Relaxed structures from a DFT study of one W atom on free-standing monolayer 1T-PtS2 with two S vacancies, one in each face and as close as they can be

They can include metastable forms and reference structures, such as a clean host or a free molecule. Learned potentials proposed many of the starting structures, and made any amorphous part.

A slab (Pt16S30W), relaxed in r2SCAN+rVV10:
47
Lattice="14.0943 0 0 -7.0471 12.206 0 0 0 16" pbc="T T F"
Pt -0.974 1.772 6.317
S 1.199 2.51 6.371
S 11.017 2.589 6.481
S -4.289 11.585 6.692
S 4.423 2.517 6.793
S 7.826 2.552 6.813
S -0.899 5.462 6.764
S 2.652 5.584 6.793
S -2.636 8.554 6.844
S -0.843 11.657 6.82
S 9.661 5.612 6.872
S 6.149 5.726 6.946
S 0.9 8.591 6.86
S 2.667 11.624 6.911
S 4.465 8.811 7.055
S 7.895 8.864 7.105
Pt 2.64 1.367 7.881
Pt 0.897 4.405 7.92
Pt 9.586 1.524 8.046
Pt 11.42 4.447 7.998
Pt -2.599 10.598 8.043
Pt 6.12 1.482 8.082
Pt 4.386 4.53 8.052
Pt 7.875 4.598 8.091
Pt -0.869 7.51 8.052
Pt -4.404 7.63 8.149
Pt 2.654 7.597 8.109
Pt 0.887 10.612 8.121
Pt 6.15 7.672 8.198
Pt -5.995 11.117 8.158
Pt 4.416 10.841 8.346
W 13.396 0.843 8.448
S -0.782 3.169 9.18
S 2.612 3.393 9.185
S 4.324 0.428 9.274
S 7.888 0.469 9.349
S 6.125 3.529 9.334
S 9.631 3.546 9.276
S 0.876 6.422 9.257
S -2.609 6.47 9.299
S -0.871 9.542 9.334
S 4.397 6.575 9.356
S 7.932 6.627 9.419
S -4.24 9.613 9.421
S 11.24 0.63 9.466
S 2.533 9.543 9.458
S 6.38 10.96 9.683

A slab (Pt16S30W), relaxed in r2SCAN+rVV10:
47
Lattice="14.0943 0 0 -7.0471 12.206 0 0 0 16" pbc="T T F"
S 4.55 2.629 6.653
S 11.35 2.571 6.683
S -0.887 5.584 6.716
S 2.644 5.595 6.747
S 7.9 8.548 6.683
S -2.656 8.649 6.716
S 0.89 8.653 6.705
S -0.882 11.701 6.747
S 0.844 2.461 6.776
S 7.942 2.539 6.76
S 6.168 5.612 6.76
S 9.693 5.599 6.751
S 4.445 8.699 6.772
S -4.495 11.71 6.777
S 2.707 11.709 6.772
Pt 2.68 1.549 7.976
Pt 6.181 1.531 7.997
Pt 9.689 1.525 8.025
Pt 0.868 4.558 7.969
Pt 4.414 4.591 7.997
Pt 7.932 4.582 7.992
Pt 11.448 4.573 7.983
Pt -0.881 7.631 7.952
Pt 2.653 7.646 7.975
Pt 6.163 7.632 8.026
Pt 9.683 7.631 7.983
Pt -2.668 10.682 7.969
Pt 0.899 10.684 7.975
Pt 13.162 1.48 8.066
Pt 4.445 10.706 8.076
Pt 7.861 10.662 8.067
S 4.402 0.506 9.233
S -0.89 3.559 9.212
S 2.638 3.562 9.233
S 6.171 3.565 9.239
S 9.692 3.568 9.249
S -2.623 6.625 9.234
S 0.874 6.611 9.202
S 7.934 6.612 9.249
S -4.411 9.659 9.213
S -0.887 9.661 9.202
S 2.633 9.66 9.22
W 0.898 0.521 9.347
S 7.929 0.486 9.266
S 11.445 0.502 9.302
S 4.384 6.627 9.266
S 6.156 9.664 9.302

A slab (Pt16S30W, net moment 4 μB), relaxed in r2SCAN+rVV10:
47
Lattice="14.0943 0 0 -7.0471 12.206 0 0 0 16" pbc="T T F"
S 11.244 2.727 6.527
Pt 6.221 11.931 6.82
S 4.495 2.597 6.934
S 7.916 2.556 6.933
S -0.834 5.625 6.899
S 9.7 5.632 6.913
S 7.939 8.615 6.921
S -2.619 8.676 6.933
S 0.906 8.682 6.933
S 4.46 8.695 6.95
S 2.704 11.713 6.928
S 0.8 2.47 7.037
S 2.666 5.593 6.951
S 6.178 5.621 6.95
S -4.425 11.733 7.006
S -0.862 11.726 6.951
W 12.751 1.843 7.923
Pt 9.762 1.56 8.132
Pt -2.613 4.596 8.115
Pt 2.621 1.504 8.209
Pt 6.171 1.543 8.213
Pt 0.898 4.585 8.195
Pt 4.415 4.585 8.213
Pt 7.941 4.602 8.178
Pt -4.386 7.66 8.181
Pt -0.848 7.652 8.173
Pt 2.682 7.655 8.167
Pt 6.199 7.674 8.21
Pt -2.621 10.7 8.195
Pt 0.925 10.713 8.178
Pt 4.451 10.709 8.217
Pt -6.105 10.741 8.252
S 4.406 0.524 9.445
S 7.975 0.544 9.425
S 9.73 3.583 9.386
S -2.607 6.592 9.398
S 0.92 6.641 9.416
S 4.423 6.644 9.442
S 7.955 6.631 9.436
S -4.366 9.677 9.442
S -0.837 9.681 9.436
S 2.662 9.67 9.438
S 6.222 9.735 9.45
S 11.542 0.549 9.469
S 2.637 3.542 9.45
S -0.872 3.604 9.473
S 6.193 3.59 9.45

A slab (Pt16S30W), relaxed in r2SCAN+rVV10:
47
Lattice="14.0943 0 0 -7.0471 12.206 0 0 0 16" pbc="T T F"
S 11.22 2.742 6.527
Pt 6.197 11.947 6.821
S 4.472 2.612 6.933
S 7.892 2.571 6.933
S -0.859 5.641 6.898
S 6.154 5.636 6.949
S 9.676 5.648 6.913
S 7.915 8.63 6.92
S -2.643 8.691 6.933
S 0.882 8.698 6.933
S 4.436 8.711 6.949
S 2.68 11.728 6.927
S 0.775 2.485 7.037
S 2.642 5.609 6.951
S -4.449 11.748 7.006
S -0.886 11.741 6.951
W 12.726 1.859 7.924
Pt 9.737 1.575 8.131
Pt -2.637 4.612 8.114
Pt 2.597 1.52 8.209
Pt 6.147 1.559 8.213
Pt 0.874 4.601 8.195
Pt 4.391 4.601 8.212
Pt 7.917 4.617 8.178
Pt -4.41 7.675 8.181
Pt -0.872 7.668 8.173
Pt 2.658 7.671 8.166
Pt 6.175 7.689 8.209
Pt -2.645 10.716 8.195
Pt 0.901 10.729 8.178
Pt 4.427 10.724 8.216
Pt -6.13 10.756 8.252
S 4.382 0.54 9.445
S 7.952 0.559 9.424
S 2.613 3.558 9.45
S 6.169 3.606 9.45
S 9.706 3.598 9.386
S -2.631 6.608 9.398
S 7.931 6.646 9.436
S 0.896 6.656 9.415
S 4.399 6.659 9.442
S -4.391 9.692 9.442
S -0.861 9.697 9.436
S 2.638 9.685 9.438
S 6.197 9.75 9.45
S 11.518 0.564 9.469
S -0.895 3.62 9.473

A slab (Pt16S30W, net moment 2 μB), relaxed in r2SCAN+rVV10:
47
Lattice="14.0943 0 0 -7.0471 12.206 0 0 0 16" pbc="T T F"
S 0.988 2.676 6.447
S 11.133 2.635 6.516
S -4.423 11.673 6.591
S 4.525 2.635 6.652
S -0.936 5.591 6.71
S 6.151 5.647 6.721
S 9.661 5.58 6.742
S 2.712 5.707 6.658
S -2.659 8.626 6.707
S 7.942 8.551 6.732
S 0.865 8.682 6.731
S -0.902 11.712 6.728
S 7.87 2.555 6.754
S 4.429 8.736 6.763
S 2.656 11.718 6.82
Pt 0.193 0.715 7.442
Pt 2.69 1.588 7.726
Pt 0.861 4.585 7.894
Pt 7.918 10.606 7.911
Pt -2.693 10.676 7.931
Pt 6.115 1.54 7.991
Pt 4.393 4.623 7.951
Pt 7.885 4.596 7.995
Pt 11.4 4.568 7.992
Pt -0.892 7.629 7.961
Pt 9.692 7.598 7.988
Pt 2.649 7.688 7.971
Pt 6.164 7.676 8.011
Pt 0.853 10.691 8.006
Pt 9.587 1.549 8.053
Pt 4.436 10.768 8.1
W 12.403 1.822 8.192
S 4.282 0.526 9.138
S 2.617 3.531 9.089
S 6.114 3.588 9.239
S -2.627 6.594 9.229
S 0.884 6.6 9.178
S 7.909 6.615 9.25
S 4.382 6.654 9.227
S -4.401 9.636 9.183
S -0.934 9.66 9.215
S 6.204 9.749 9.216
S 7.844 0.51 9.279
S -0.882 3.613 9.31
S 9.63 3.593 9.3
S 2.549 9.633 9.29
S 11.222 0.493 9.553

A slab (Pt16S30W), relaxed in r2SCAN+rVV10:
47
Lattice="14.0943 0 0 -7.0471 12.206 0 0 0 16" pbc="T T F"
S 0.966 2.513 6.549
S 11.369 2.587 6.624
Pt 6.244 12.03 6.644
S 4.469 2.606 6.704
S -0.874 5.578 6.705
S 2.628 5.582 6.744
S -2.603 8.648 6.719
S 0.91 8.664 6.705
S 7.952 8.65 6.75
S -4.381 11.711 6.714
S -0.855 11.726 6.723
S 2.685 11.752 6.732
S 7.922 2.588 6.754
S 9.724 5.595 6.77
S 6.181 5.654 6.768
S 4.46 8.737 6.764
W -0.892 1.986 7.806
Pt 2.64 1.483 7.903
Pt 6.152 1.55 7.981
Pt 9.68 1.58 7.978
Pt 0.873 4.541 7.954
Pt -2.61 4.572 8
Pt 4.4 4.59 7.995
Pt 7.932 4.617 8.01
Pt -0.844 7.634 7.966
Pt -4.376 7.656 7.986
Pt 2.681 7.656 7.953
Pt 6.202 7.719 8.028
Pt -2.613 10.691 7.952
Pt 0.918 10.708 7.956
Pt -6.07 10.789 7.997
Pt 4.459 10.787 8.004
S 4.405 0.498 9.221
S 11.518 0.624 9.196
S 2.622 3.493 9.196
S 6.162 3.59 9.234
S -2.609 6.614 9.218
S 0.923 6.591 9.187
S 4.422 6.656 9.236
S -4.365 9.695 9.202
S -0.835 9.676 9.211
S 2.675 9.686 9.2
S 6.24 9.809 9.236
S 7.872 0.497 9.252
S 9.698 3.596 9.254
S 7.953 6.664 9.259
S -0.828 3.636 9.451

A slab (Pt16S30W), relaxed in r2SCAN+rVV10:
47
Lattice="14.0943 0 0 -7.0471 12.206 0 0 0 16" pbc="T T F"
S 0.985 2.509 6.582
Pt 6.183 11.872 6.635
S 4.494 2.602 6.774
S 7.952 2.581 6.849
S 11.448 2.643 6.784
S -0.905 5.616 6.792
S 2.609 5.57 6.819
S 6.158 5.636 6.846
S 9.667 5.639 6.837
S -2.628 8.662 6.805
S 0.895 8.667 6.797
S 4.422 8.705 6.847
S 7.912 8.667 6.832
S -4.397 11.693 6.762
S -0.847 11.729 6.805
S 2.7 11.747 6.826
Pt 2.621 1.477 7.945
W -0.776 1.767 7.918
Pt 0.837 4.519 8.012
Pt 2.648 7.632 8.045
Pt -2.624 10.703 8.028
Pt 0.916 10.71 8.048
Pt -6.1 10.756 8.03
Pt 6.173 1.547 8.072
Pt 9.735 1.575 8.079
Pt -2.668 4.64 8.085
Pt 4.381 4.574 8.075
Pt 7.917 4.618 8.094
Pt -0.869 7.648 8.051
Pt -4.41 7.684 8.071
Pt 6.175 7.695 8.103
Pt 4.433 10.736 8.103
S 4.359 0.527 9.261
S 7.955 0.531 9.309
S 11.562 0.562 9.309
S 2.592 3.478 9.254
S 6.151 3.583 9.325
S 9.683 3.603 9.34
S 0.881 6.561 9.263
S 4.396 6.631 9.319
S -2.642 6.68 9.323
S 7.93 6.664 9.338
S -4.38 9.728 9.294
S -0.852 9.684 9.296
S 2.646 9.66 9.308
S 6.227 9.779 9.312
S -0.925 3.636 9.418

A slab (Pt16S30W, net moment 2 μB), relaxed in r2SCAN+rVV10:
47
Lattice="14.0943 0 0 -7.0471 12.206 0 0 0 16" pbc="T T F"
Pt -0.902 1.951 6.359
S 1.289 2.61 6.49
S 11.022 2.62 6.651
S -0.891 5.505 6.916
S 4.435 2.554 7.029
S 2.683 5.627 6.972
S -2.652 8.612 7.032
S 0.881 8.633 7.017
S -4.441 11.633 6.995
S -0.9 11.698 7.037
S 7.884 2.532 7.077
S 9.678 5.616 7.054
S 6.177 5.707 7.093
S 4.442 8.787 7.14
S 2.654 11.671 7.086
S 7.944 8.819 7.197
Pt 2.632 1.455 8.095
Pt 0.916 4.454 8.074
Pt 11.445 4.463 8.164
Pt -0.877 7.55 8.217
Pt 6.124 1.518 8.315
Pt 9.635 1.529 8.26
Pt 4.407 4.595 8.264
Pt 7.909 4.61 8.298
Pt -4.398 7.636 8.322
Pt 2.652 7.629 8.263
Pt -2.67 10.644 8.262
Pt 0.862 10.648 8.291
W 13.345 0.831 8.374
Pt 6.194 7.764 8.383
Pt 4.399 10.79 8.443
Pt -6.205 11.055 8.401
S -0.757 3.144 9.285
S 2.606 3.473 9.39
S 0.867 6.456 9.42
S 4.285 0.484 9.495
S 6.144 3.58 9.549
S 9.695 3.558 9.492
S -2.592 6.478 9.474
S 4.406 6.636 9.531
S -0.901 9.581 9.502
S 7.914 0.486 9.555
S 11.426 0.562 9.641
S 7.937 6.637 9.576
S -4.318 9.622 9.61
S 2.525 9.573 9.598
S 6.206 9.874 9.619

A slab (Pt16S30W, net moment 2 μB), relaxed in r2SCAN+rVV10:
47
Lattice="14.0943 0 0 -7.0471 12.206 0 0 0 16" pbc="T T F"
S 0.846 2.592 6.359
S 4.539 2.599 6.404
S 2.667 5.594 6.447
S 7.918 8.549 6.393
S -2.672 8.65 6.426
S -4.61 11.767 6.383
S 9.777 5.482 6.528
S -0.884 5.588 6.51
S 6.245 5.569 6.5
S 0.872 8.673 6.453
S 4.483 8.735 6.507
S -0.905 11.707 6.471
S 8.067 2.476 6.582
S 2.735 11.684 6.611
S 11.749 2.226 6.717
W -0.345 1.064 7.627
Pt 2.548 1.584 7.558
Pt -2.776 10.722 7.619
Pt 7.62 10.9 7.601
Pt 6.159 1.516 7.739
Pt 0.903 4.625 7.742
Pt 4.439 4.576 7.711
Pt 6.209 7.632 7.739
Pt 9.678 7.626 7.68
Pt -0.902 7.66 7.704
Pt 2.668 7.66 7.687
Pt 0.862 10.686 7.737
Pt -2.543 4.525 7.838
Pt 7.992 4.533 7.785
Pt 9.777 1.432 7.928
Pt 4.468 10.652 7.907
S -4.564 9.735 8.806
S 4.261 0.546 8.862
S 2.658 3.536 8.916
S -2.658 6.631 8.948
S 0.91 6.643 8.925
S -0.986 9.709 8.909
S 7.878 0.488 9.029
S 6.175 3.552 8.985
S 4.41 6.627 8.964
S 7.96 6.601 8.97
S 2.615 9.641 8.973
S 6.238 9.661 9.007
S 9.77 3.522 9.086
S -0.735 3.969 9.351
S 11.187 0.186 9.512
Pt 12.853 1.755 9.641
